Relaxed structures from a DFT study of interstitial O in amorphous Ga2O3

They can include metastable forms and reference structures, such as a clean host or a free molecule. Learned potentials proposed many of the starting structures, and made any amorphous part.

A periodic cell (Ga72O109, charge -2), relaxed in HSE06:
181
Lattice="12.9577 0 0 0 12.9577 0 0 0 12.9577" pbc="T T T"
Ga 9.092 2.097 0.158
O 11.63 12.374 0.224
O 1.528 5.245 0.333
O 8.005 7.191 0.309
O 10.355 8.999 0.369
Ga 8.082 11.91 0.36
Ga 3.95 2.029 0.547
O 4.936 10.9 0.62
O 2.354 2.885 0.689
O 2.862 8.082 0.693
Ga 0.43 11.957 0.668
O 10.546 3.121 0.793
O 0.087 7.73 0.752
O 8.021 3.425 0.913
Ga 6.226 3.759 0.853
O 5.734 8.225 0.949
O 9.175 0.531 0.997
Ga 9.53 4.736 0.985
O 11.348 5.626 0.965
O 6.11 5.424 1.633
Ga 1.379 8.721 1.557
O 1.036 10.454 1.609
O 9.186 11.13 1.75
O 5.288 2.338 1.866
Ga 1.678 4.23 1.942
Ga 4.254 8.297 1.937
O 6.87 12.361 1.945
Ga 10.59 12.535 1.91
Ga 12.34 6.619 2.119
Ga 8.045 7.191 2.135
Ga 10.342 9.636 2.177
O 0.738 12.807 2.263
Ga 11.452 3.042 2.368
Ga 5.432 11.232 2.379
O 0.344 3.001 2.461
O 9.028 5.658 2.452
O 11.616 10.974 2.55
O 11.372 1.224 2.781
O 0.871 5.847 2.878
O 8.997 8.586 2.895
O 4.524 12.757 2.941
O 11.687 8.101 3.011
O 4.404 9.775 3.036
Ga 5.857 1.123 3.102
O 4.096 6.88 3.075
O 3.02 4.397 3.179
Ga 0.589 1.354 3.258
Ga 5.683 5.966 3.329
O 1.937 8.395 3.339
Ga 0.407 11.188 3.303
Ga 8.134 12.153 3.303
O 10.979 4.157 3.656
O 7.06 7.117 3.679
Ga 2.385 6.456 3.77
O 7.537 1 3.868
O 9.85 12.424 3.858
O 2.325 1.487 3.991
O 6.947 11.012 4.113
O 2.178 11.379 4.074
Ga 9.481 4.977 4.179
Ga 2.945 9.712 4.188
Ga 3.439 3.001 4.298
Ga 3.255 12.865 4.266
Ga 10.945 0.708 4.569
O 4.947 1.92 4.619
O 8.05 3.887 4.556
Ga 8.756 8.058 4.692
Ga 11.847 8.673 4.728
O 12.779 0.506 4.798
O 5.357 4.949 4.808
O 0.023 10.142 4.841
Ga 8.309 2.114 5.115
O 9.696 6.512 5.175
O 10.176 9.326 5.167
O 2.653 6.616 5.565
O 9.995 1.736 5.712
O 2.985 3.818 5.843
O 4.28 12.574 5.766
Ga 6.66 4.156 5.868
O 7.646 8.784 5.915
O 3.519 9.582 5.903
Ga 7.243 10.817 5.886
Ga 4.037 5.479 6.102
O 12 7.645 6.214
Ga 5.623 1.03 6.274
O 12.797 2.867 6.314
O 6.974 2.386 6.353
Ga 0.483 1.035 6.507
O 10.263 4.356 6.603
Ga 0.545 10.563 6.614
Ga 11.019 6.058 6.661
Ga 4.307 11.046 6.748
O 6.856 12.649 6.669
O 4.831 7.183 6.775
O 8.84 11.183 6.78
Ga 10.194 9.97 6.876
O 1.296 12.183 6.888
Ga 6.239 8.32 6.959
O 5.872 10.163 6.965
Ga 3.143 8.099 7.107
O 1.342 8.963 7.085
Ga 11.068 2.65 7.248
O 7.38 5.114 7.236
O 2.092 1.561 7.274
O 4.89 4.337 7.34
O 12.803 5.608 7.253
O 11.772 10.842 7.365
O 11.922 0.827 7.546
Ga 3.374 2.974 7.472
Ga 0.437 7.354 7.506
Ga 0.537 3.972 7.634
O 4.7 1.65 7.741
Ga 9.048 4.687 8.099
Ga 8.11 12.413 8.053
O 2.186 6.904 8.25
Ga 2.426 0.076 8.348
O 2.216 4.158 8.393
O 10.181 6.237 8.404
O 9.804 8.99 8.363
O 3.624 11.565 8.359
O 9.612 2.884 8.505
Ga 11.456 12.318 8.491
Ga 6.131 4.669 8.706
O 6.903 8.111 8.699
O 12.286 3.229 8.842
O 4.143 8.735 8.824
O 9.762 12.913 8.776
O 12.529 7.95 9.083
O 7.568 0.847 9.344
Ga 8.229 9.309 9.313
O 7.606 11.036 9.378
Ga 2.737 5.64 9.5
Ga 10.66 7.652 9.517
Ga 5.026 1.52 9.593
O 7.844 4.827 9.571
O 4.797 5.894 9.625
Ga 5.387 7.674 9.711
Ga 3.634 10.272 9.68
O 1.216 12.661 9.687
O 3.182 1.267 9.777
Ga 9.269 1.594 9.753
O 5.47 3.324 9.886
O 1.827 9.928 9.892
O 11.781 11.638 10.219
Ga 0.936 8.34 10.271
O 5.386 12.855 10.314
Ga 12.35 2.58 10.518
Ga 0.595 11.15 10.63
Ga 7.274 12.46 10.622
O 9.166 8.431 10.669
O 10.958 1.391 10.824
O 1.994 6.97 10.89
O 2.867 4.426 10.955
Ga 2.105 0.643 11.155
O 4.603 10.498 11.195
Ga 8.136 4.291 11.257
Ga 4.771 4.476 11.295
O 11.436 7.07 11.278
O 0.945 2.058 11.411
O 8.588 2.479 11.367
O 5.983 8.013 11.391
O 12.626 4.173 11.514
O 0.022 9.456 11.52
Ga 10.82 12.585 11.511
O 9.053 12.204 11.596
O 6.617 5.001 12.007
Ga 1.535 3.734 12.084
O 9.605 5.049 12.081
Ga 11.439 5.408 12.065
O 1.333 12.068 12.092
Ga 4.882 12.21 12.094
Ga 8.715 8.683 12.422
O 6.686 12.689 12.36
O 3.57 0.516 12.533
O 5.035 3.118 12.528
O 4.372 5.985 12.466
Ga 11.855 8.421 12.473
Ga 5.731 9.561 12.496
Ga 2.652 6.532 12.574
O 7.545 10.079 12.614
Ga 6.116 6.659 12.84
